Relaxed structures: F-43m ZnTe(110) on Pnma SnSe(100)

3 cells of ZnTe(110) on 4 of SnSe(100), with [1-10] along [010]; the film is strained by +1.0% and −4.4% in the plane and +0.8% along its normal. The learned potential PET-MAD placed the film on the substrate, for up to three pairs of terminations. DFT then relaxed up to 6 Å on each side of the interface, with the rest of the substrate held and the rest of the film rigid, and the same atoms of each slab alone.

The interface (32 Se, 32 Sn, 27 Te and 27 Zn atoms), relaxed in r2SCAN+rVV10:
118
Lattice="4.1122 0 0 0 18.4323 0 0 0 56" pbc="T T F"
Sn 3.068 4.126 7.363
Sn 3.068 8.734 7.363
Sn 3.068 13.342 7.363
Sn 3.068 17.95 7.363
Se 1.012 2.27 7.668
Se 1.012 6.878 7.668
Se 1.012 11.486 7.668
Se 1.012 16.095 7.668
Se 3.067 4.575 10.065
Se 3.067 9.184 10.065
Se 3.067 13.792 10.065
Se 3.067 18.4 10.065
Sn 1.01 1.81 10.368
Sn 1.01 6.418 10.368
Sn 1.01 11.026 10.368
Sn 1.01 15.634 10.368
Sn 3.084 2.869 13.127
Sn 3.084 7.477 13.127
Sn 3.084 12.085 13.127
Sn 3.084 16.693 13.127
Se 1.028 0.089 13.463
Se 1.028 4.697 13.463
Se 1.028 9.305 13.463
Se 1.028 13.913 13.463
Se 3.084 2.393 15.852
Se 3.084 7.001 15.852
Se 3.084 11.609 15.852
Se 3.084 16.217 15.852
Sn 1.028 0.565 16.188
Sn 1.028 5.173 16.188
Sn 1.028 9.781 16.188
Sn 1.028 14.389 16.188
Sn 3.084 4.043 18.87
Sn 3.084 8.651 18.87
Sn 3.084 13.259 18.87
Sn 3.084 17.868 18.87
Se 1.028 2.216 19.206
Se 1.028 6.824 19.206
Se 1.028 11.432 19.206
Se 1.028 16.04 19.206
Se 3.084 4.519 21.595
Se 3.084 9.128 21.595
Se 3.084 13.736 21.595
Se 3.084 18.344 21.595
Sn 1.028 1.739 21.931
Sn 1.028 6.347 21.931
Sn 1.028 10.956 21.931
Sn 1.028 15.563 21.931
Sn 3.087 7.403 24.626
Sn 3.087 11.994 24.635
Sn 3.085 2.791 24.697
Sn 3.086 16.609 24.687
Se 1.029 0.026 24.954
Se 1.029 4.638 25.009
Se 1.03 9.237 25.032
Se 1.03 13.84 24.986
Se 3.088 6.952 27.301
Se 3.087 11.535 27.329
Se 3.085 2.337 27.394
Se 3.088 16.159 27.41
Sn 1.028 0.46 27.644
Sn 1.032 5.107 27.69
Sn 1.031 9.704 27.712
Sn 1.032 14.3 27.666
Te 3.055 0.549 30.899
Te 3.052 6.655 30.897
Te 3.047 12.798 30.898
Zn 0.999 1.862 31.637
Zn 0.996 8.003 31.562
Zn 0.991 14.111 31.616
Zn 3.051 5.402 33.186
Zn 3.052 11.524 33.176
Zn 3.052 17.67 33.165
Te 0.996 3.789 33.318
Te 0.996 9.908 33.283
Te 0.995 16.06 33.285
Te 3.052 0.663 35.406
Te 3.052 6.82 35.42
Zn 0.996 8.417 35.448
Te 3.052 12.955 35.409
Zn 0.996 14.557 35.448
Zn 0.996 2.262 35.458
Te 0.995 3.759 37.599
Zn 3.052 5.35 37.599
Te 0.995 9.903 37.599
Zn 3.052 11.494 37.599
Te 0.995 16.047 37.599
Zn 3.052 17.639 37.599
Te 3.051 0.686 39.767
Zn 0.996 2.278 39.767
Te 3.051 6.83 39.767
Zn 0.996 8.422 39.767
Te 3.051 12.975 39.767
Zn 0.996 14.566 39.767
Te 0.995 3.759 41.935
Zn 3.052 5.35 41.935
Te 0.995 9.903 41.935
Zn 3.052 11.494 41.935
Te 0.995 16.047 41.935
Zn 3.052 17.639 41.935
Te 3.048 0.659 44.127
Zn 0.994 2.26 44.069
Te 3.048 6.803 44.127
Zn 0.994 8.405 44.069
Te 3.048 12.947 44.127
Zn 0.994 14.549 44.069
Te 0.991 3.762 46.227
Te 0.991 9.906 46.227
Te 0.991 16.05 46.227
Zn 3.048 5.372 46.363
Zn 3.048 11.516 46.363
Zn 3.048 17.66 46.363
Zn 0.983 1.792 47.871
Zn 0.983 7.936 47.871
Zn 0.983 14.081 47.871
Te 3.041 0.511 48.647
Te 3.041 6.655 48.647
Te 3.041 12.8 48.647

The strained slab of F-43m ZnTe(110) alone (27 Te and 27 Zn atoms), relaxed in r2SCAN+rVV10:
54
Lattice="4.1122 0 0 0 18.4323 0 0 0 32" pbc="T T F"
Te 3.042 0.517 7.122
Te 3.042 6.66 7.123
Te 3.042 12.805 7.123
Zn 0.985 1.802 7.895
Zn 0.985 7.945 7.896
Zn 0.985 14.09 7.896
Zn 3.047 5.376 9.408
Zn 3.046 11.52 9.408
Zn 3.047 17.665 9.407
Te 0.99 3.768 9.541
Te 0.989 9.912 9.542
Te 0.99 16.057 9.542
Te 3.048 0.667 11.643
Te 3.047 6.811 11.643
Te 3.047 12.955 11.643
Zn 0.992 2.266 11.696
Zn 0.992 8.41 11.697
Zn 0.992 14.554 11.697
Te 0.992 3.763 13.829
Zn 3.048 5.354 13.829
Te 0.992 9.907 13.829
Zn 3.048 11.498 13.829
Te 0.992 16.051 13.829
Zn 3.048 17.643 13.829
Te 3.048 0.691 15.998
Zn 0.992 2.282 15.997
Te 3.048 6.835 15.998
Zn 0.992 8.426 15.997
Te 3.048 12.979 15.998
Zn 0.992 14.57 15.997
Te 0.992 3.763 18.166
Zn 3.048 5.354 18.165
Te 0.992 9.907 18.166
Zn 3.048 11.498 18.165
Te 0.992 16.051 18.166
Zn 3.048 17.643 18.165
Zn 0.991 2.264 20.3
Zn 0.991 8.409 20.3
Zn 0.991 14.553 20.3
Te 3.045 0.663 20.358
Te 3.045 6.807 20.358
Te 3.045 12.951 20.358
Te 0.988 3.766 22.458
Te 0.988 9.91 22.458
Te 0.988 16.054 22.458
Zn 3.045 5.376 22.594
Zn 3.045 11.52 22.594
Zn 3.045 17.664 22.594
Zn 0.98 1.796 24.102
Zn 0.98 7.941 24.102
Zn 0.98 14.085 24.102
Te 3.037 0.515 24.878
Te 3.037 6.66 24.878
Te 3.037 12.804 24.878
